Relaxed structures from a DFT study of MoP (P-6m2); WC-type structure, in tension along [2-1-10]

They can include metastable forms, forms that only their symmetry keeps from distorting, and reference structures, such as a clean host or a free molecule. Many lattices were held, and may come from another functional.

The crystal (MoP), relaxed in r2SCAN with its tensile strain held at 1% and its other strains free:
{"group": "Amm2", "cell": {"a": 3.175, "b": 3.268, "c": 5.59}, "sites": [["Mo", "2a", 0, 0, 0.0005], ["P", "2b", 0.5, 0, 0.6661]]}

The crystal (MoP), relaxed in r2SCAN with its tensile strain held at 2.5% and its other strains free:
{"group": "Amm2", "cell": {"a": 3.164, "b": 3.316, "c": 5.57}, "sites": [["Mo", "2a", 0, 0, 0.0013], ["P", "2b", 0.5, 0, 0.6654]]}

The crystal (MoP), relaxed in r2SCAN with its tensile strain held at 5% and its other strains free:
{"group": "Amm2", "cell": {"a": 3.147, "b": 3.397, "c": 5.532}, "sites": [["Mo", "2a", 0, 0, 0.0027], ["P", "2b", 0.5, 0, 0.664]]}

The crystal (MoP), relaxed in r2SCAN with its tensile strain held at 7.5% and its other strains free:
{"group": "Amm2", "cell": {"a": 3.128, "b": 3.478, "c": 5.497}, "sites": [["Mo", "2a", 0, 0, 0.004], ["P", "2b", 0.5, 0, 0.6627]]}

The crystal (MoP), relaxed in r2SCAN with its tensile strain held at 10% and its other strains free:
{"group": "Amm2", "cell": {"a": 3.111, "b": 3.559, "c": 5.455}, "sites": [["Mo", "2a", 0, 0, 0.0055], ["P", "2b", 0.5, 0, 0.6612]]}

The crystal (MoP), relaxed in r2SCAN with its tensile strain held at 12.5% and its other strains free:
{"group": "Amm2", "cell": {"a": 3.092, "b": 3.64, "c": 5.412}, "sites": [["Mo", "2a", 0, 0, 0.993], ["P", "2b", 0.5, 0, 0.3403]]}

The crystal (MoP), relaxed in r2SCAN with its tensile strain held at 17.5% and its other strains free:
{"group": "Amm2", "cell": {"a": 3.04, "b": 3.801, "c": 5.297}, "sites": [["Mo", "2a", 0, 0, 0.9881], ["P", "2b", 0.5, 0, 0.3452]]}

The crystal (MoP), relaxed in r2SCAN with its tensile strain held at 20% and its other strains free:
{"group": "Amm2", "cell": {"a": 3.013, "b": 3.882, "c": 5.23}, "sites": [["Mo", "2a", 0, 0, 0.0148], ["P", "2b", 0.5, 0, 0.6518]]}

The crystal (MoP), relaxed in r2SCAN with its tensile strain held at 22.5% and its other strains free:
{"group": "Amm2", "cell": {"a": 2.988, "b": 3.963, "c": 5.156}, "sites": [["Mo", "2a", 0, 0, 0.0181], ["P", "2b", 0.5, 0, 0.6486]]}

The crystal (MoP), relaxed in r2SCAN with its tensile strain held at 15% and its other strains free:
{"group": "Amm2", "cell": {"a": 3.067, "b": 3.721, "c": 5.357}, "sites": [["Mo", "2a", 0, 0, 0.0093], ["P", "2b", 0.5, 0, 0.6574]]}

The crystal (MoP), relaxed in r2SCAN with its tensile strain held at 25% and its other strains free:
{"group": "Amm2", "cell": {"a": 2.984, "b": 4.044, "c": 4.981}, "sites": [["Mo", "2a", 0, 0, 0.0246], ["P", "2b", 0.5, 0, 0.642]]}

The crystal (MoP), relaxed in PBEsol with its tensile strain held at 1% and its other strains free:
{"group": "Amm2", "cell": {"a": 3.167, "b": 3.239, "c": 5.541}, "sites": [["Mo", "2a", 0, 0, 0.0006], ["P", "2b", 0.5, 0, 0.6661]]}

The crystal (MoP), relaxed in PBEsol with its tensile strain held at 2.5% and its other strains free:
{"group": "Amm2", "cell": {"a": 3.155, "b": 3.287, "c": 5.521}, "sites": [["Mo", "2a", 0, 0, 0.0015], ["P", "2b", 0.5, 0, 0.6652]]}

The crystal (MoP), relaxed in PBEsol with its tensile strain held at 5% and its other strains free:
{"group": "Amm2", "cell": {"a": 3.137, "b": 3.368, "c": 5.482}, "sites": [["Mo", "2a", 0, 0, 0.0031], ["P", "2b", 0.5, 0, 0.6636]]}

The crystal (MoP), relaxed in PBEsol with its tensile strain held at 7.5% and its other strains free:
{"group": "Amm2", "cell": {"a": 3.117, "b": 3.448, "c": 5.444}, "sites": [["Mo", "2a", 0, 0, 0.0046], ["P", "2b", 0.5, 0, 0.6621]]}

The crystal (MoP), relaxed in PBEsol with its tensile strain held at 10% and its other strains free:
{"group": "Amm2", "cell": {"a": 3.098, "b": 3.528, "c": 5.398}, "sites": [["Mo", "2a", 0, 0, 0.0064], ["P", "2b", 0.5, 0, 0.6602]]}

The crystal (MoP), relaxed in PBEsol with its tensile strain held at 12.5% and its other strains free:
{"group": "Amm2", "cell": {"a": 3.077, "b": 3.608, "c": 5.35}, "sites": [["Mo", "2a", 0, 0, 0.0083], ["P", "2b", 0.5, 0, 0.6583]]}

The crystal (MoP), relaxed in PBEsol with its tensile strain held at 17.5% and its other strains free:
{"group": "Amm2", "cell": {"a": 3.024, "b": 3.769, "c": 5.212}, "sites": [["Mo", "2a", 0, 0, 0.0145], ["P", "2b", 0.5, 0, 0.6521]]}

The crystal (MoP), relaxed in PBEsol with its tensile strain held at 15% and its other strains free:
{"group": "Amm2", "cell": {"a": 3.051, "b": 3.688, "c": 5.286}, "sites": [["Mo", "2a", 0, 0, 0.0112], ["P", "2b", 0.5, 0, 0.6554]]}

The crystal (MoP), relaxed in RPBE with its tensile strain held at 1% and its other strains free:
{"group": "Amm2", "cell": {"a": 3.199, "b": 3.289, "c": 5.626}, "sites": [["Mo", "2a", 0, 0, 0.9994], ["P", "2b", 0.5, 0, 0.3339]]}

The crystal (MoP), relaxed in RPBE with its tensile strain held at 2.5% and its other strains free:
{"group": "Amm2", "cell": {"a": 3.187, "b": 3.338, "c": 5.605}, "sites": [["Mo", "2a", 0, 0, 0.0014], ["P", "2b", 0.5, 0, 0.6653]]}

The crystal (MoP), relaxed in RPBE with its tensile strain held at 5% and its other strains free:
{"group": "Amm2", "cell": {"a": 3.169, "b": 3.419, "c": 5.568}, "sites": [["Mo", "2a", 0, 0, 0.9972], ["P", "2b", 0.5, 0, 0.3362]]}

The crystal (MoP), relaxed in RPBE with its tensile strain held at 7.5% and its other strains free:
{"group": "Amm2", "cell": {"a": 3.151, "b": 3.5, "c": 5.529}, "sites": [["Mo", "2a", 0, 0, 0.0043], ["P", "2b", 0.5, 0, 0.6624]]}

The crystal (MoP), relaxed in RPBE with its tensile strain held at 10% and its other strains free:
{"group": "Amm2", "cell": {"a": 3.133, "b": 3.582, "c": 5.486}, "sites": [["Mo", "2a", 0, 0, 0.0059], ["P", "2b", 0.5, 0, 0.6608]]}

The crystal (MoP), relaxed in RPBE with its tensile strain held at 12.5% and its other strains free:
{"group": "Amm2", "cell": {"a": 3.111, "b": 3.663, "c": 5.438}, "sites": [["Mo", "2a", 0, 0, 0.9923], ["P", "2b", 0.5, 0, 0.3411]]}

The crystal (MoP), relaxed in RPBE with its tensile strain held at 17.5% and its other strains free:
{"group": "Amm2", "cell": {"a": 3.057, "b": 3.826, "c": 5.317}, "sites": [["Mo", "2a", 0, 0, 0.013], ["P", "2b", 0.5, 0, 0.6537]]}

The crystal (MoP), relaxed in RPBE with its tensile strain held at 20% and its other strains free:
{"group": "Amm2", "cell": {"a": 3.035, "b": 3.907, "c": 5.237}, "sites": [["Mo", "2a", 0, 0, 0.0164], ["P", "2b", 0.5, 0, 0.6503]]}

The crystal (MoP), relaxed in RPBE with its tensile strain held at 22.5% and its other strains free:
{"group": "Amm2", "cell": {"a": 3.017, "b": 3.989, "c": 5.143}, "sites": [["Mo", "2a", 0, 0, 0.0202], ["P", "2b", 0.5, 0, 0.6465]]}

The crystal (MoP), relaxed in RPBE with its tensile strain held at 25% and its other strains free:
{"group": "Amm2", "cell": {"a": 3.022, "b": 4.07, "c": 4.855}, "sites": [["Mo", "2a", 0, 0, 0.032], ["P", "2b", 0.5, 0, 0.6347]]}

The crystal (MoP), relaxed in RPBE with its tensile strain held at 15% and its other strains free:
{"group": "Amm2", "cell": {"a": 3.085, "b": 3.745, "c": 5.381}, "sites": [["Mo", "2a", 0, 0, 0.0102], ["P", "2b", 0.5, 0, 0.6565]]}
